Relaxed surfaces of Rb3Ni3In5 (P-6m2)

Miller indices refer to the conventional cell with roughly a = 5.2 Å, c = 16.9 Å. A slab's termination, or an adsorbate's site, needn't be the most stable one. Unless it was free, the lattice is the bulk crystal's, which may come from another functional.

A (0001) slab (5 In, 3 Ni and 3 Rb atoms), relaxed in r2SCAN+rVV10 with the first 6 atoms held:
11
Lattice="5.1701 0 0 -2.5851 4.4775 0 0 0 28.8533" pbc="T T F"
In 2.585 1.492 14.245
In 0 2.985 14.242
In 0 0 16.423
Ni -1.292 2.239 16.423
Ni 1.292 2.239 16.423
Ni 0 4.477 16.423
Rb 0 2.985 7.89
Rb 0 0 11.912
In 2.585 1.492 18.599
In 0 2.985 18.6
Rb 0 0 20.826

A (10-13) slab (15 In, 9 Ni and 9 Rb atoms), relaxed in r2SCAN+rVV10 with the first 15 atoms held:
33
Lattice="5.1701 0 0 2.5851 21.624 0 0 0 26.7948" pbc="T T F"
In 5.17 7.863 11.459
In 2.585 10.499 11.644
Ni 5.17 10.498 11.644
In 5.17 13.133 11.827
Rb 5.17 4.206 12.37
In 2.585 6.938 12.63
Ni 1.292 9.108 13.398
Ni 3.878 9.108 13.398
In 5.17 11.28 14.168
Rb 2.585 14.01 14.427
Rb 2.585 18.993 14.568
In 2.585 5.081 14.968
Ni 2.585 7.717 15.153
In 5.17 7.717 15.153
In 2.585 10.351 15.336
In 2.585 10.62 8.172
Rb 2.585 6.926 8.84
In 5.17 9.706 9.038
Ni 3.913 11.846 9.946
Ni 6.427 11.846 9.946
Rb 5.17 16.542 10.328
In 2.585 13.911 10.62
Rb 2.585 0.07 11.284
In 5.17 4.122 16.129
Ni 1.312 6.344 16.886
Ni 3.858 6.344 16.887
Rb 2.585 1.723 17.134
In 2.585 8.526 17.707
Rb 5.17 11.247 18.002
Rb 5.17 16.707 18.167
Ni 5.17 5.023 18.505
In 2.585 5.012 18.742
In 5.17 7.561 18.823

A (10-11) slab (15 In, 9 Ni and 9 Rb atoms), relaxed in r2SCAN+rVV10 with the first 11 atoms held:
33
Lattice="5.1701 0 0 2.5851 17.5275 0 0 0 28.1653" pbc="T T F"
Ni 2.585 16.384 12.279
In 5.17 16.384 12.279
In 2.585 13.894 13.165
Rb 2.585 3.188 13.423
In 5.17 0.583 14.279
Ni 3.877 15.812 14.443
Ni 6.463 15.812 14.443
In 5.17 13.516 14.608
Rb 2.585 10.908 15.463
In 2.585 0.199 15.721
Rb 5.17 6.667 15.886
Rb 5.17 2.991 7.338
In 2.585 17.149 7.885
Ni 5.17 17.454 8.093
In 5.17 15.037 8.878
In 2.585 1.803 9.824
Ni 3.864 16.985 10.152
Ni 6.476 16.985 10.152
In 2.585 14.636 10.281
Rb 2.585 5.693 10.371
Rb 5.17 11.981 11.078
In 5.17 1.418 11.352
In 2.585 15.247 16.56
Ni 5.17 15.219 16.595
In 5.17 12.643 17.595
Rb 5.17 2.161 17.785
Ni 3.899 14.686 18.663
Ni 6.441 14.686 18.663
In 5.17 17.006 18.654
In 2.585 12.512 18.971
Rb 2.585 8.957 19.515
In 2.585 16.538 19.827
Rb 5.17 13.926 21.52

A (10-11) slab (25 In, 15 Ni and 15 Rb atoms), relaxed in r2SCAN+rVV10 with the first 11 atoms held:
55
Lattice="5.1701 0 0 2.5851 17.5275 0 0 0 36.8231" pbc="T T F"
In 2.585 15.24 16.608
Ni 5.17 15.24 16.608
In 5.17 12.75 17.494
Rb 5.17 2.044 17.752
In 5.17 16.967 18.608
Ni 3.878 14.668 18.772
Ni 6.462 14.668 18.772
In 2.585 12.372 18.937
Rb 5.17 9.764 19.792
In 2.585 16.583 20.05
Rb 2.585 5.523 20.215
Rb 5.17 3.286 7.457
In 2.585 17.427 7.947
Ni 2.585 0.203 8.165
In 5.17 15.294 8.882
In 2.585 2.04 9.925
Ni 3.862 17.207 10.21
Ni 6.478 17.207 10.21
In 2.585 14.847 10.267
Rb 2.585 5.797 10.688
Rb 5.17 12.177 10.99
In 5.17 1.626 11.444
Ni 2.585 16.548 12.308
In 5.17 16.537 12.323
In 2.585 14.009 13.119
Rb 2.585 3.173 13.665
In 5.17 0.658 14.319
Ni 3.876 15.872 14.457
Ni 6.464 15.872 14.457
In 5.17 13.569 14.568
Rb 2.585 10.981 15.388
Rb 5.17 6.788 15.611
In 2.585 0.212 15.766
Ni 2.585 14.102 20.929
In 5.17 14.095 20.943
In 2.585 11.615 21.825
Rb 2.585 0.865 22.095
In 2.585 15.796 22.964
Ni 3.889 13.509 23.11
Ni 6.451 13.509 23.11
In 5.17 11.186 23.288
Rb 2.585 8.576 24.03
In 5.17 15.424 24.449
Rb 5.17 4.345 24.452
In 2.585 12.916 25.218
Ni 5.17 12.903 25.258
In 5.17 10.292 26.224
Rb 2.585 17.338 26.523
Ni 3.898 12.323 27.314
Ni 6.442 12.323 27.314
In 5.17 14.644 27.353
In 2.585 10.145 27.594
Rb 2.585 6.583 28.113
In 2.585 14.154 28.514
Rb 5.17 11.519 30.156

A (10-16) slab (25 In, 15 Ni and 15 Rb atoms), relaxed in r2SCAN+rVV10 with the first 36 atoms held:
55
Lattice="5.1701 0 0 0 31.763 0 0 0 32.4297" pbc="T T F"
Rb 0 30.84 12.728
In 2.585 11.465 12.785
Ni 1.293 7.148 12.934
Ni 3.877 7.148 12.934
In 0 2.828 13.08
Rb 2.585 15.218 13.14
In 2.585 1.567 13.879
Ni 0 5.253 14.129
In 2.585 5.254 14.128
In 2.585 8.942 14.38
Rb 2.585 19.873 14.924
Rb 2.585 27.053 15.116
In 0 7.678 15.174
Ni 1.292 3.361 15.322
Ni 3.878 3.361 15.322
Rb 0 11.431 15.529
In 2.585 30.804 15.469
In 0 29.543 16.267
In 0 1.467 16.517
Ni 2.585 1.466 16.517
In 0 5.155 16.769
Rb 0 16.086 17.313
Rb 0 23.266 17.505
In 2.585 3.891 17.563
Ni 1.293 31.337 17.711
Ni 3.877 31.337 17.711
Rb 2.585 7.644 17.918
In 0 27.017 17.858
In 2.585 25.756 18.656
Ni 0 29.442 18.906
In 2.585 29.443 18.906
In 2.585 1.368 19.158
Rb 2.585 12.299 19.702
In 0 0.104 19.952
Ni 1.292 27.55 20.1
Ni 3.878 27.55 20.1
Rb 0 6.707 7.915
In 0 10.357 8.516
In 2.585 9.202 9.011
Rb 2.585 2.917 10.406
In 2.585 6.629 10.648
Ni 1.313 10.874 10.615
Ni 3.857 10.874 10.615
In 0 5.368 11.481
Ni 2.585 9.023 11.72
In 0 9.011 11.756
In 0 12.632 11.926
Rb 0 3.879 20.335
In 0 25.576 21.237
Ni 2.585 25.784 21.188
In 0 29.334 21.582
Rb 0 8.636 22.139
In 2.585 28.09 22.326
Rb 2.585 0.052 22.759
Rb 2.585 4.977 24.537

A (10-12) slab (15 In, 9 Ni and 9 Rb atoms), relaxed in r2SCAN+rVV10 with the first 14 atoms held:
33
Lattice="5.1701 0 0 0 19.1666 0 0 0 27.4759" pbc="T T F"
Ni 0 12.89 11.608
In 2.585 12.891 11.608
In 0 10.265 11.909
Rb 2.585 2.61 12.928
In 2.585 9.57 13.23
Rb 0 6.838 13.473
Ni 1.292 11.845 13.587
Ni 3.878 11.845 13.587
Rb 2.585 16.852 13.701
In 0 14.121 13.946
In 2.585 13.422 15.265
In 0 10.799 15.567
Ni 2.585 10.798 15.567
In 2.585 8.173 15.867
Rb 0 15.055 6.971
In 2.585 12.367 8.154
In 0 11.658 9.205
Rb 2.585 8.883 9.516
Ni 1.28 13.928 9.701
Ni 3.89 13.928 9.701
In 2.585 16.163 9.824
Rb 0 18.957 9.792
In 0 15.571 11.248
Rb 0 1.132 16.873
In 0 7.459 17.184
Ni 1.312 9.769 17.525
Ni 3.858 9.769 17.525
Rb 0 14.798 17.721
In 2.585 12.069 17.928
Rb 2.585 5.403 18.763
In 0 11.335 19.197
Ni 0 8.783 19.367
In 2.585 8.874 19.623

A (20-23) slab (25 In, 15 Ni and 15 Rb atoms), relaxed in r2SCAN+rVV10 with the first 24 atoms held:
55
Lattice="5.1701 0 0 2.5851 36.4568 0 0 0 27.8039" pbc="T T F"
Rb 2.585 23.081 11.875
Rb 5.17 27.342 11.959
In 5.17 11.527 12.112
In 2.585 34.082 13.025
Rb 2.585 18.269 13.179
In 2.585 10.98 13.501
Ni 1.292 13.279 13.609
Ni 3.878 13.279 13.609
Ni 2.585 31.507 13.61
In 5.17 31.508 13.61
In 5.17 15.581 13.719
Rb 2.585 4.028 13.957
Rb 5.17 8.289 14.04
In 2.585 28.931 14.194
In 2.585 15.029 15.106
Rb 5.17 35.673 15.26
In 5.17 28.383 15.582
Ni 2.585 12.454 15.691
In 5.17 12.454 15.691
Ni 3.877 30.683 15.691
Ni 6.463 30.683 15.691
In 2.585 32.985 15.801
Rb 5.17 21.431 16.038
Rb 2.585 25.693 16.121
In 2.585 13.206 8.211
Rb 5.17 19.631 8.718
Rb 2.585 33.418 8.869
In 5.17 12.593 9.275
Ni 1.263 14.908 9.546
Ni 3.907 14.909 9.546
In 2.585 17.086 9.563
Rb 5.17 5.136 9.932
Rb 2.585 9.782 9.88
In 5.17 30.629 10.157
In 5.17 16.718 10.937
In 2.585 29.984 11.331
Ni 5.17 14.099 11.529
In 2.585 14.087 11.565
Ni 3.852 32.282 11.596
Ni 6.489 32.282 11.596
In 5.17 34.483 11.723
In 2.585 9.833 16.371
In 5.17 32.41 17.224
Rb 5.17 16.722 17.378
Rb 5.171 5.671 17.519
Ni 5.17 29.894 17.622
Ni 1.308 11.682 17.757
Ni 3.862 11.682 17.757
In 2.585 29.819 17.81
In 5.17 9.346 17.907
In 2.585 14.027 17.858
In 5.17 13.518 19.213
Ni 5.171 11.06 19.789
In 2.586 11.414 20.017
Rb 2.585 8.092 20.502

A (20-21) slab (25 In, 15 Ni and 15 Rb atoms), relaxed in r2SCAN+rVV10 with the first 18 atoms held:
55
Lattice="5.1701 0 0 2.5851 34.1865 0 0 0 26.8283" pbc="T T F"
Rb 5.17 7.618 11.565
In 5.17 31.05 11.649
Rb 2.585 20.655 11.782
In 2.585 1.182 12.22
In 5.17 13.856 12.389
Rb 2.585 28.572 12.828
In 5.17 18.18 12.96
Ni 1.292 15.92 13.414
Ni 3.878 15.92 13.414
In 2.585 33.014 13.414
Ni 5.17 33.014 13.415
Rb 5.17 24.418 13.784
In 2.585 13.663 13.869
Rb 5.17 3.269 14.001
In 2.585 17.982 14.439
In 5.17 30.656 14.608
Rb 5.17 11.185 15.047
In 2.585 0.793 15.18
Rb 5.17 30.128 7.857
In 2.585 14.519 8.181
In 2.585 18.601 8.677
Rb 2.585 3.139 8.836
In 5.17 33.63 8.958
Ni 1.259 16.479 9.082
Ni 3.911 16.479 9.082
Ni 2.585 33.581 9.115
In 5.17 14.172 9.383
Rb 2.585 25.241 9.373
In 5.17 18.631 9.949
In 2.585 31.242 10.153
Rb 2.585 11.672 10.613
In 5.17 1.396 10.703
In 2.585 16.202 11.238
Ni 5.17 16.212 11.187
Ni 3.886 33.307 11.215
Ni 6.454 33.307 11.215
Ni 2.585 15.632 15.643
In 5.17 15.644 15.591
Ni 3.888 32.724 15.612
Ni 6.453 32.724 15.612
In 2.585 30.458 16.111
Rb 5.17 20.2 16.165
Rb 2.585 7.067 16.271
In 5.17 0.602 16.683
In 2.585 13.218 16.885
In 2.585 17.691 17.438
Ni 1.327 15.382 17.748
Ni 3.843 15.382 17.748
Ni 2.585 32.451 17.712
In 5.17 32.429 17.873
Rb 2.585 24.148 18.083
Rb 5.17 28.761 18.067
In 5.17 13.261 18.154
In 5.17 17.353 18.633
Rb 2.585 1.733 18.946

A (30-32) slab (35 In, 21 Ni and 21 Rb atoms), relaxed in r2SCAN+rVV10 with the first 34 atoms held:
77
Lattice="5.1701 0 0 0 51.6206 0 0 0 28.0377" pbc="T T F"
Rb 2.585 20.325 12.045
Ni 1.293 32.99 12.003
Ni 3.877 32.99 12.003
Rb 0 45.655 11.961
In 0 13.506 12.36
In 0 30.715 12.36
Rb 2.585 41.464 12.738
In 0 50.067 12.738
Ni 2.585 50.067 12.738
In 0 17.801 13.116
In 0 35.005 13.116
Rb 2.585 28.189 13.431
Rb 0 2.859 13.515
Ni 1.292 15.524 13.473
Ni 3.878 15.524 13.473
In 2.585 13.25 13.83
In 2.585 47.661 13.829
Rb 0 23.998 14.208
Ni 0 32.601 14.208
In 2.585 32.601 14.208
In 2.585 0.335 14.586
In 2.585 17.539 14.586
Rb 0 10.723 14.9
Ni 1.293 49.679 14.942
Ni 3.877 49.679 14.942
Rb 2.585 37.014 14.985
In 0 30.195 15.299
In 0 47.404 15.3
Rb 2.585 6.532 15.678
In 0 15.136 15.678
Ni 2.585 15.135 15.678
In 0 0.074 16.055
In 0 34.49 16.056
Rb 2.585 44.878 16.37
Rb 2.585 51.004 7.695
In 2.585 14.295 8.2
In 2.585 18.369 8.832
Rb 0 33.499 9.145
Ni 1.262 16.229 9.169
Ni 3.908 16.229 9.169
In 0 13.918 9.391
In 0 48.563 9.583
Rb 0 4.629 9.828
In 0 1.009 10.123
In 0 18.347 10.114
Rb 2.585 11.311 10.557
Ni 1.324 50.494 10.627
Ni 3.846 50.494 10.627
In 2.585 48.169 10.801
In 2.585 31.029 11.035
Ni 0 15.906 11.266
In 2.585 15.887 11.316
In 2.585 0.987 11.545
In 2.585 35.179 11.799
Ni 1.283 32.216 16.377
Ni 3.887 32.216 16.377
Rb 0 19.571 16.556
In 2.585 12.669 16.752
In 2.585 29.96 16.968
Ni 0 49.315 17.012
In 2.585 49.133 17.161
Rb 2.585 26.271 17.382
Rb 0 40.277 17.407
In 2.585 17.037 17.547
In 2.585 34.307 17.57
Ni 1.316 14.716 17.842
Ni 3.854 14.716 17.842
In 0 12.41 18.228
Rb 2.585 0.989 18.439
Ni 2.585 31.985 18.505
In 0 32.44 18.668
In 0 16.701 18.996
Rb 0 6.044 19.777
Rb 0 29.269 19.755
Ni 0 14.318 19.901
In 2.585 14.459 20.116
Rb 2.585 10.846 20.281
